Relaxed point defects in Ta2GaN (P63/mmc)

Each is one defect in a periodic cell, named by the atoms that it adds and removes. Nearby atoms may have rearranged, and its site needn't be the most stable one. Unless it was free, the lattice is the bulk crystal's, which may come from another functional.

Ge in place of one N atom (Ga24GeN23Ta48), relaxed in r2SCAN:
96
Lattice="-8.8635 -5.1173 0 8.8635 -5.1173 0 0 0 14.4087" pbc="T T T"
N -1.499 -7.639 0
N 1.499 -7.639 0
N -5.866 -5.117 0
N -2.955 -5.117 0
N 0 -5.117 0
N 2.955 -5.117 0
N 5.866 -5.117 0
N -4.432 -2.559 0
N -1.499 -2.596 0
N 1.499 -2.596 0
N 4.432 -2.559 0
Ge 0 0 0
Ta -2.989 -6.801 1.393
Ta 0 -6.843 1.388
Ta 2.989 -6.801 1.393
Ta -1.479 -4.305 1.393
Ta 1.479 -4.305 1.393
Ta -4.396 -4.245 1.393
Ta 4.396 -4.245 1.393
Ta -2.938 -1.696 1.388
Ta 2.938 -1.696 1.388
Ta -7.256 -4.189 1.503
Ta 7.256 -4.189 1.503
Ta 0 -1.857 1.503
Ga 0 -8.521 3.621
Ga -4.449 -5.952 3.611
Ga -1.484 -5.994 3.611
Ga 1.484 -5.994 3.611
Ga 4.449 -5.952 3.611
Ga 0 -3.497 3.639
Ga -5.835 -3.369 3.639
Ga -2.93 -3.405 3.611
Ga 2.93 -3.405 3.611
Ga 5.835 -3.369 3.639
Ga -1.484 -0.857 3.621
Ga 1.484 -0.857 3.621
Ta -2.959 -6.819 5.823
Ta 0 -6.828 5.821
Ta 2.959 -6.819 5.823
Ta -7.385 -4.263 5.812
Ta -4.426 -4.262 5.823
Ta -1.478 -4.27 5.823
Ta 1.478 -4.27 5.823
Ta 4.426 -4.262 5.823
Ta 7.385 -4.263 5.812
Ta -2.951 -1.703 5.821
Ta 0 -1.708 5.812
Ta 2.951 -1.703 5.821
N -1.477 -7.676 7.204
N 1.477 -7.676 7.204
N -5.909 -5.117 7.204
N -2.955 -5.117 7.204
N 0 -5.117 7.204
N 2.955 -5.117 7.204
N 5.909 -5.117 7.204
N -4.432 -2.559 7.204
N -1.477 -2.559 7.204
N 1.477 -2.559 7.204
N 4.432 -2.559 7.204
N 0 0 7.204
Ta 0 -8.527 8.597
Ta -4.426 -5.972 8.586
Ta -1.478 -5.964 8.586
Ta 1.478 -5.964 8.586
Ta 4.426 -5.972 8.586
Ta -5.913 -3.414 8.587
Ta -2.959 -3.415 8.586
Ta 0 -3.407 8.587
Ta 2.959 -3.415 8.586
Ta 5.913 -3.414 8.587
Ta -1.479 -0.854 8.597
Ta 1.479 -0.854 8.597
Ga -2.93 -6.829 10.798
Ga 2.93 -6.829 10.798
Ga 0 -6.738 10.77
Ga -7.38 -4.261 10.787
Ga -4.449 -4.282 10.798
Ga 4.449 -4.282 10.798
Ga 7.38 -4.261 10.787
Ga -1.484 -4.241 10.798
Ga 1.484 -4.241 10.798
Ga -3.028 -1.748 10.77
Ga 0 -1.714 10.787
Ga 3.028 -1.748 10.77
Ta 0 -8.378 12.905
Ta -1.608 -0.928 12.905
Ta 1.608 -0.928 12.905
Ta -4.396 -5.989 13.015
Ta 4.396 -5.989 13.015
Ta -1.479 -5.929 13.015
Ta 1.479 -5.929 13.015
Ta -5.926 -3.421 13.021
Ta -2.989 -3.433 13.015
Ta 0 -3.392 13.021
Ta 2.989 -3.433 13.015
Ta 5.926 -3.421 13.021

Mg in place of one Ta atom (Ga24MgN24Ta47), relaxed in r2SCAN:
96
Lattice="-8.8635 -5.1173 0 8.8635 -5.1173 0 0 0 14.4087" pbc="T T T"
N -4.432 -7.675 0.004
N -1.477 -7.676 0.002
N 1.477 -7.676 0.002
N 4.432 -7.675 0.004
N -5.903 -5.121 0.003
N -2.956 -5.118 0.004
N 0 -5.111 0.003
N 2.956 -5.118 0.004
N 5.903 -5.121 0.003
N -1.476 -2.559 0.004
N 1.476 -2.559 0.004
N 0 0 0.002
Ta -2.957 -6.822 1.391
Ta 0 -6.824 1.388
Ta 2.957 -6.822 1.391
Ta -7.387 -4.264 1.388
Ta -4.433 -4.263 1.393
Ta -1.478 -4.266 1.393
Ta 1.478 -4.266 1.393
Ta 4.433 -4.263 1.393
Ta 7.387 -4.264 1.388
Ta -2.953 -1.706 1.393
Ta 0 -1.708 1.391
Ta 2.953 -1.706 1.393
Ga -2.946 -8.527 3.605
Ga 0 -8.529 3.602
Ga 2.946 -8.527 3.605
Ga -7.392 -5.964 3.605
Ga -4.433 -5.97 3.605
Ga -1.475 -5.978 3.605
Ga 1.475 -5.978 3.605
Ga 4.433 -5.97 3.605
Ga 7.392 -5.964 3.605
Ga -2.955 -3.412 3.605
Ga 0 -3.413 3.605
Ga 2.955 -3.412 3.605
Ta -1.464 -9.374 5.83
Ta 1.464 -9.374 5.83
Ta -2.956 -6.822 5.824
Ta 0 -6.838 5.83
Ta 2.956 -6.822 5.824
Ta -4.44 -4.26 5.811
Ta -1.476 -4.274 5.811
Ta 1.476 -4.274 5.811
Ta 4.44 -4.26 5.811
Ta -2.947 -1.7 5.811
Ta 0 -1.707 5.824
Ta 2.947 -1.7 5.811
N -1.49 -7.669 7.209
N 1.49 -7.669 7.209
N -5.911 -5.116 7.206
N -2.965 -5.107 7.196
N 0 -5.119 7.206
N 2.965 -5.107 7.196
N 5.911 -5.116 7.206
N -4.417 -2.555 7.196
N -1.481 -2.573 7.196
N 1.481 -2.573 7.196
N 4.417 -2.555 7.196
N 0 -0.014 7.209
Mg 0 -8.529 8.512
Ta -2.963 -8.518 8.595
Ta 2.963 -8.518 8.595
Ta -4.433 -5.97 8.601
Ta -1.491 -5.968 8.595
Ta 1.491 -5.968 8.595
Ta 4.433 -5.97 8.601
Ta -2.955 -3.412 8.594
Ta 0 -3.413 8.601
Ta 2.955 -3.412 8.594
Ta -1.472 -0.866 8.595
Ta 1.472 -0.866 8.595
Ga -1.448 -9.365 10.788
Ga 1.448 -9.365 10.788
Ga 0 -6.857 10.788
Ga -5.908 -6.819 10.81
Ga -2.913 -6.847 10.8
Ga 2.913 -6.847 10.8
Ga 5.908 -6.819 10.81
Ga -4.435 -4.267 10.81
Ga -1.474 -4.266 10.81
Ga 1.474 -4.266 10.81
Ga 4.435 -4.267 10.81
Ga 0 -1.658 10.8
Ta 0 -8.529 12.997
Ta -4.427 -5.973 13.013
Ta -1.477 -5.967 13.025
Ta 1.477 -5.967 13.025
Ta 4.427 -5.973 13.013
Ta -5.907 -3.414 13.025
Ta -2.955 -3.412 13.024
Ta 0 -3.406 13.013
Ta 2.955 -3.412 13.024
Ta 5.907 -3.414 13.025
Ta -1.48 -0.854 13.025
Ta 1.48 -0.854 13.025

Mg in place of one Ga atom (Ga23MgN24Ta48), relaxed in r2SCAN:
96
Lattice="-8.8635 -5.1173 0 8.8635 -5.1173 0 0 0 14.4087" pbc="T T T"
N -4.426 -7.678 0.001
N 4.426 -7.678 0.001
N -2.95 -5.121 0.001
N 2.95 -5.121 0.001
N -1.476 -2.552 0.001
N 1.476 -2.552 0.001
Ta 0 -6.8 1.337
Ta -7.366 -4.276 1.337
Ta 7.366 -4.276 1.337
Ta -2.937 -6.833 1.393
Ta 2.937 -6.833 1.393
Ta -4.42 -4.271 1.391
Ta -1.477 -4.251 1.391
Ta 1.477 -4.251 1.391
Ta 4.42 -4.271 1.391
Ta -2.966 -1.713 1.391
Ta 0 -1.686 1.393
Ta 2.966 -1.713 1.391
Mg 0 -8.529 3.602
Ga -4.407 -5.984 3.602
Ga -1.423 -5.995 3.602
Ga 1.423 -5.995 3.602
Ga 4.407 -5.984 3.602
Ga -7.38 -5.91 3.602
Ga 7.38 -5.91 3.602
Ga -5.958 -3.447 3.602
Ga -2.955 -3.412 3.602
Ga 0 -3.383 3.602
Ga 2.955 -3.412 3.602
Ga 5.958 -3.447 3.602
Ta -2.937 -6.833 5.811
Ta 2.937 -6.833 5.811
Ta -4.42 -4.271 5.813
Ta -1.477 -4.251 5.813
Ta 1.477 -4.251 5.813
Ta 4.42 -4.271 5.813
Ta -2.966 -1.713 5.813
Ta 0 -1.686 5.811
Ta 2.966 -1.713 5.813
Ta 0 -6.8 5.867
Ta -7.366 -4.276 5.867
Ta 7.366 -4.276 5.867
N -4.426 -7.678 7.203
N -1.483 -7.673 7.23
N 1.483 -7.673 7.23
N 4.426 -7.678 7.203
N -5.893 -5.126 7.219
N -2.95 -5.121 7.203
N 0 -5.099 7.219
N 2.95 -5.121 7.203
N 5.893 -5.126 7.219
N -1.476 -2.552 7.203
N 1.476 -2.552 7.203
N 0 -0.007 7.23
Ta 0 -8.529 8.607
Ta -4.426 -5.974 8.598
Ta -1.477 -5.966 8.604
Ta 1.477 -5.966 8.604
Ta 4.426 -5.974 8.598
Ta -5.905 -3.414 8.604
Ta -2.955 -3.412 8.593
Ta 0 -3.405 8.598
Ta 2.955 -3.412 8.593
Ta 5.905 -3.414 8.604
Ta -1.481 -0.855 8.604
Ta 1.481 -0.855 8.604
Ga -2.95 -6.826 10.807
Ga 0 -6.821 10.807
Ga 2.95 -6.826 10.807
Ga -7.384 -4.266 10.807
Ga -4.423 -4.27 10.807
Ga -1.477 -4.255 10.807
Ga 1.477 -4.255 10.807
Ga 4.423 -4.27 10.807
Ga 7.384 -4.266 10.807
Ga -2.963 -1.71 10.807
Ga 0 -1.7 10.807
Ga 2.963 -1.71 10.807
Ta 0 -8.529 13.007
Ta -4.426 -5.974 13.015
Ta -1.477 -5.966 13.009
Ta 1.477 -5.966 13.009
Ta 4.426 -5.974 13.015
Ta -5.905 -3.414 13.009
Ta -2.955 -3.412 13.02
Ta 0 -3.405 13.015
Ta 2.955 -3.412 13.02
Ta 5.905 -3.414 13.009
Ta -1.481 -0.855 13.009
Ta 1.481 -0.855 13.009
N -1.483 -7.673 14.383
N 1.483 -7.673 14.383
N -5.893 -5.126 14.394
N 0 -5.099 14.394
N 5.893 -5.126 14.394
N 0 -0.007 14.383

Mg in place of one N atom (Ga24MgN23Ta48), relaxed in r2SCAN:
96
Lattice="-8.8635 -5.1173 0 8.8635 -5.1173 0 0 0 14.4087" pbc="T T T"
N 1.405 -7.813 0.043
N -6.064 -5.112 0.043
N -0.012 -5.145 0.008
N 4.402 -2.555 0.008
Mg -8.234 -4.754 0.059
Ta 0 -6.879 1.388
Ta -2.985 -6.81 1.382
Ta 3.002 -6.798 1.38
Ta -1.48 -4.296 1.379
Ta 1.474 -4.298 1.382
Ta 4.403 -4.251 1.379
Ta 7.302 -4.264 1.359
Ta -4.387 -4.236 1.38
Ta -0.042 -1.779 1.359
Ta -2.962 -1.71 1.387
Ta 2.906 -1.678 1.388
Ta -7.11 -4.105 1.993
Ga -2.994 -8.496 3.597
Ga 1.48 -6.077 3.608
Ga -1.486 -5.982 3.6
Ga -4.522 -5.915 3.608
Ga 4.462 -5.904 3.609
Ga 0.009 -3.462 3.597
Ga -2.882 -3.419 3.609
Ga 2.94 -3.413 3.6
Ga -1.445 -0.834 3.594
Ga -0.171 -8.505 3.65
Ga -5.584 -3.224 3.725
Ga 1.413 -1.013 3.65
Ta -7.37 -4.255 5.702
Ta -5.907 -6.823 5.834
Ta -2.96 -6.825 5.812
Ta 0.001 -6.822 5.834
Ta -1.466 -4.272 5.814
Ta 1.473 -4.268 5.812
Ta 4.431 -4.251 5.814
Ta 7.373 -4.27 5.835
Ta -2.937 -1.696 5.82
Ta -0.011 -1.715 5.835
Ta 2.968 -6.791 5.857
Ta -4.397 -4.269 5.857
N -4.431 -7.672 7.208
N -1.48 -7.672 7.206
N 1.473 -7.698 7.188
N -8.83 -5.098 7.186
N -5.93 -5.11 7.188
N -2.936 -5.119 7.212
N 0.004 -5.118 7.208
N 2.963 -5.101 7.212
N 5.889 -5.118 7.209
N -4.422 -2.553 7.211
N -1.487 -2.576 7.209
N 1.479 -2.563 7.206
Ta -2.953 -8.527 8.581
Ta -0.003 -8.528 8.605
Ta -4.432 -5.964 8.576
Ta -1.485 -5.962 8.587
Ta 1.482 -5.974 8.576
Ta 4.429 -5.98 8.604
Ta -5.913 -3.414 8.575
Ta -2.964 -3.409 8.604
Ta 0.003 -3.411 8.581
Ta 2.958 -3.422 8.587
Ta -1.48 -0.855 8.566
Ta 1.477 -0.856 8.605
Ga -2.945 -6.82 10.8
Ga 2.922 -6.848 10.81
Ga 0 -6.691 10.754
Ga -7.383 -4.263 10.773
Ga -4.469 -4.281 10.81
Ga 1.485 -4.258 10.8
Ga 4.442 -4.289 10.797
Ga 7.334 -4.328 10.768
Ga -1.493 -4.243 10.797
Ga 3.069 -1.772 10.754
Ga -2.949 -1.703 10.817
Ga -0.081 -1.72 10.768
Ta -0.139 -8.335 12.786
Ta 1.576 -1.07 12.785
Ta -4.442 -5.977 13.049
Ta 1.466 -5.976 13.049
Ta 4.428 -5.996 13.01
Ta -1.51 -5.905 13.017
Ta -5.988 -3.457 13.03
Ta 2.995 -3.472 13.017
Ta -2.979 -3.402 13.01
Ta -0.005 -3.431 13.003
Ta 5.889 -3.406 13.003
Ta -1.445 -0.834 13.073
N -1.51 -7.653 14.387
N -2.979 -5.122 14.403
N 2.938 -5.136 14.403
N 5.872 -5.114 14.392
N -4.461 -2.576 14.389
N -1.493 -2.593 14.392
N 1.481 -2.599 14.387

Ru in place of one Ta atom (Ga24N24RuTa47), relaxed in r2SCAN:
96
Lattice="-8.8635 -5.1173 0 8.8635 -5.1173 0 0 0 14.4087" pbc="T T T"
N -4.438 -7.668 0.006
N 4.443 -7.668 0.006
N -5.906 -5.116 0.002
N -2.962 -5.112 0.006
N 0.003 -5.115 0.002
N 2.967 -5.112 0.006
N 5.911 -5.116 0.002
N -1.473 -2.568 0.006
N 1.479 -2.568 0.006
Ta -1.471 -9.378 1.391
Ta 1.476 -9.378 1.391
Ta -5.911 -6.82 1.389
Ta -2.951 -6.822 1.392
Ta 0.003 -6.826 1.391
Ta 2.956 -6.822 1.392
Ta -4.433 -4.259 1.389
Ta -1.476 -4.268 1.389
Ta 1.481 -4.268 1.389
Ta 4.438 -4.259 1.389
Ta -2.947 -1.703 1.389
Ta 0.003 -1.703 1.392
Ga -2.946 -8.525 3.603
Ga 0.003 -8.527 3.606
Ga 2.952 -8.525 3.602
Ga -7.389 -5.965 3.603
Ga -4.453 -5.955 3.595
Ga -1.474 -5.975 3.603
Ga 1.479 -5.975 3.602
Ga 4.458 -5.955 3.595
Ga -2.952 -3.41 3.602
Ga 0.003 -3.438 3.595
Ga 2.957 -3.41 3.602
Ga -1.47 -0.848 3.603
Ta -1.453 -9.368 5.826
Ta 1.458 -9.368 5.826
Ta -2.987 -6.802 5.79
Ta 0.002 -6.847 5.826
Ta 2.991 -6.802 5.79
Ta -1.481 -4.286 5.816
Ta 1.486 -4.287 5.816
Ta -4.446 -4.246 5.816
Ta 4.451 -4.246 5.816
Ta -2.929 -1.698 5.816
Ta 0.002 -1.744 5.79
Ta 2.934 -1.698 5.816
N -1.536 -7.639 7.12
N 1.541 -7.639 7.12
N 0.002 -0.07 7.12
N -4.441 -7.667 7.199
N -5.905 -5.117 7.194
N -2.964 -5.11 7.199
N 0.002 -5.114 7.194
N 2.969 -5.11 7.199
N 5.91 -5.117 7.194
N -1.474 -2.571 7.199
N 1.479 -2.571 7.199
N -4.418 -2.55 7.199
Ta -2.894 -8.511 8.558
Ta 2.899 -8.511 8.558
Ta -4.422 -5.973 8.589
Ta -1.46 -6.028 8.558
Ta 1.465 -6.028 8.558
Ta 4.427 -5.973 8.589
Ta -7.428 -5.927 8.558
Ta 7.432 -5.927 8.558
Ta -2.952 -3.41 8.585
Ta 0.002 -3.402 8.589
Ta 2.957 -3.41 8.585
Ru 0.002 -8.528 9.252
Ga -2.91 -6.845 10.799
Ga 2.918 -6.844 10.799
Ga 0.004 -6.701 10.842
Ga -7.279 -4.322 10.842
Ga -4.428 -4.26 10.792
Ga -1.478 -4.264 10.791
Ga 1.483 -4.264 10.792
Ga 4.434 -4.258 10.791
Ga 7.284 -4.323 10.842
Ga -2.948 -1.707 10.791
Ga 0.004 -1.656 10.799
Ga 2.954 -1.707 10.791
Ta 0.002 -8.528 12.987
Ta -4.425 -5.971 13.015
Ta -1.481 -5.96 13.032
Ta 1.486 -5.96 13.031
Ta 4.43 -5.971 13.015
Ta -5.895 -3.409 13.031
Ta -2.952 -3.41 13.016
Ta 0.003 -3.405 13.015
Ta 2.957 -3.41 13.016
Ta 5.901 -3.409 13.032
Ta -1.48 -0.861 13.032
Ta 1.485 -0.861 13.032
N 0.003 -10.225 14.401
N -1.468 -7.679 14.401
N 1.473 -7.679 14.401

Ru in place of one Ga atom (Ga23N24RuTa48), relaxed in r2SCAN:
96
Lattice="-8.8635 -5.1173 0 8.8635 -5.1173 0 0 0 14.4087" pbc="T T T"
N 1.477 -7.676 0.007
N 4.414 -7.677 0.012
N 2.945 -5.132 0.012
N 5.901 -5.122 0.003
N -1.486 -2.567 0.001
N 4.42 -2.562 0.001
Ta -0.024 -6.818 1.349
Ta -7.394 -4.288 1.349
Ta -2.962 -6.835 1.384
Ta 2.938 -6.832 1.424
Ta -4.412 -4.275 1.389
Ta -1.483 -4.271 1.405
Ta 4.42 -4.272 1.387
Ta 7.375 -4.271 1.417
Ta 1.478 -4.243 1.389
Ta -2.967 -1.713 1.387
Ta -0.014 -1.707 1.384
Ta 2.946 -1.708 1.405
Ga -2.894 -8.557 3.603
Ru 0.584 -8.191 3.603
Ga -1.414 -6.156 3.603
Ga -4.415 -5.987 3.603
Ga 4.412 -5.982 3.603
Ga 1.47 -5.862 3.603
Ga 7.393 -5.903 3.603
Ga -7.515 -5.823 3.603
Ga -5.819 -3.473 3.603
Ga -2.91 -3.409 3.603
Ga -0.006 -3.389 3.603
Ga 2.979 -3.374 3.603
Ta -2.962 -6.835 5.822
Ta 2.939 -6.832 5.782
Ta -4.412 -4.275 5.817
Ta -1.483 -4.27 5.801
Ta 4.42 -4.272 5.819
Ta 7.375 -4.271 5.789
Ta 1.478 -4.242 5.817
Ta -2.967 -1.712 5.819
Ta -0.014 -1.706 5.822
Ta 2.947 -1.707 5.801
Ta -0.024 -6.818 5.857
Ta -7.394 -4.287 5.857
N -1.477 -7.684 7.208
N 1.477 -7.676 7.199
N 4.415 -7.677 7.194
N -5.904 -5.123 7.208
N -2.948 -5.126 7.212
N -0.003 -5.11 7.208
N 2.946 -5.132 7.194
N 5.901 -5.122 7.203
N 8.857 -5.113 7.208
N -1.485 -2.567 7.205
N 4.42 -2.562 7.205
N 1.473 -2.549 7.212
Ta -0.003 -8.531 8.603
Ta 2.946 -8.532 8.593
Ta -4.435 -5.974 8.594
Ta -1.478 -5.972 8.599
Ta 1.47 -5.976 8.593
Ta 4.423 -5.975 8.587
Ta 7.383 -5.968 8.588
Ta -2.965 -3.413 8.591
Ta -0.005 -3.412 8.594
Ta 2.948 -3.42 8.591
Ta 5.909 -3.416 8.588
Ta 1.475 -0.852 8.599
Ga -2.956 -6.833 10.807
Ga 0 -6.822 10.807
Ga 2.95 -6.826 10.808
Ga 5.902 -6.823 10.807
Ga -7.385 -4.265 10.807
Ga -4.436 -4.27 10.807
Ga -1.486 -4.259 10.807
Ga 1.47 -4.266 10.807
Ga 4.428 -4.27 10.807
Ga 7.38 -4.268 10.807
Ga -0.009 -1.702 10.807
Ga 2.955 -1.716 10.807
Ta -0.003 -8.531 13.012
Ta 2.946 -8.532 13.022
Ta -4.435 -5.975 13.021
Ta -1.478 -5.972 13.016
Ta 1.47 -5.976 13.022
Ta 4.423 -5.975 13.028
Ta 7.382 -5.969 13.027
Ta -2.965 -3.413 13.024
Ta -0.006 -3.412 13.021
Ta 2.948 -3.42 13.024
Ta 5.908 -3.416 13.027
Ta 1.475 -0.853 13.016
N -1.478 -7.684 14.407
N -5.904 -5.124 14.407
N -2.948 -5.126 14.403
N -0.003 -5.11 14.407
N 8.857 -5.114 14.407
N 1.473 -2.549 14.403

Ru in place of one N atom (Ga24N23RuTa48), relaxed in r2SCAN:
96
Lattice="-8.8635 -5.1173 0 8.8635 -5.1173 0 0 0 14.4087" pbc="T T T"
N -2.984 -5.115 0.006
N 2.942 -5.144 0.006
N -4.469 -2.58 0
N 1.456 -7.704 0.064
N -5.944 -5.122 0.064
Ta -2.99 -6.815 1.382
Ta -0.009 -6.848 1.402
Ta 2.999 -6.806 1.413
Ta -1.483 -4.283 1.369
Ta 1.466 -4.3 1.382
Ta 4.413 -4.26 1.369
Ta 7.349 -4.259 1.359
Ta -4.395 -4.234 1.413
Ta -2.926 -1.689 1.39
Ta -0.014 -1.741 1.359
Ta 2.929 -1.702 1.402
Ta -7.182 -4.147 1.991
Ga -2.99 -8.501 3.599
Ga 1.466 -6.064 3.613
Ga -1.507 -5.972 3.602
Ga -4.519 -5.933 3.613
Ga 4.472 -5.889 3.61
Ga 0.007 -3.456 3.599
Ga -2.864 -3.418 3.61
Ga 2.938 -3.436 3.602
Ga -1.425 -0.823 3.597
Ga -0.188 -8.482 3.664
Ga -5.573 -3.217 3.725
Ga 1.424 -1.039 3.664
Ta -7.379 -4.26 5.709
Ta -2.964 -6.826 5.814
Ta -0.004 -6.819 5.834
Ta -1.468 -4.271 5.821
Ta 1.47 -4.271 5.814
Ta 4.431 -4.253 5.821
Ta 7.371 -4.272 5.84
Ta -2.945 -1.7 5.811
Ta -0.014 -1.715 5.84
Ta 2.956 -1.711 5.834
Ta 2.958 -6.795 5.853
Ta -4.406 -4.276 5.853
N -4.432 -7.672 7.208
N -1.484 -7.675 7.207
N 1.471 -7.698 7.188
N -8.84 -5.104 7.193
N -5.931 -5.112 7.188
N -2.942 -5.119 7.207
N 0.004 -5.12 7.208
N 2.96 -5.106 7.207
N 5.888 -5.122 7.21
N -4.429 -2.557 7.204
N -1.492 -2.574 7.21
N 1.474 -2.565 7.207
Ta -0.004 -8.529 8.605
Ta -4.434 -5.963 8.574
Ta -1.489 -5.964 8.576
Ta 1.483 -5.976 8.574
Ta 4.424 -5.986 8.596
Ta -5.919 -3.417 8.581
Ta -2.972 -3.41 8.596
Ta -0.002 -3.415 8.585
Ta 2.955 -3.425 8.576
Ta 5.905 -3.411 8.585
Ta -1.486 -0.858 8.566
Ta 1.475 -0.857 8.605
Ga -5.751 -6.897 10.742
Ga 0.015 -6.65 10.742
Ga 2.924 -6.85 10.811
Ga -2.91 -6.831 10.795
Ga -7.397 -4.271 10.786
Ga -4.47 -4.277 10.811
Ga 4.433 -4.314 10.789
Ga 7.332 -4.323 10.755
Ga -1.52 -4.239 10.788
Ga 1.493 -4.222 10.795
Ga -2.964 -1.711 10.814
Ga -0.078 -1.724 10.755
Ta -0.211 -8.326 12.814
Ta 1.547 -1.138 12.814
Ta -4.441 -5.992 13.034
Ta 1.454 -5.967 13.034
Ta 4.423 -6.011 13.028
Ta -1.53 -5.892 13.009
Ta -6.022 -3.477 13.033
Ta 2.997 -3.496 13.009
Ta -2.995 -3.399 13.028
Ta -0.021 -3.437 12.995
Ta 5.877 -3.417 12.995
Ta -1.447 -0.836 13.04
N -1.53 -7.614 14.386
N -0.011 -5.139 14.406
N 5.888 -5.111 14.389
Ru -8.17 -4.717 14.37
N -1.483 -2.58 14.389
N 1.505 -2.635 14.386
N 4.408 -2.558 14.406
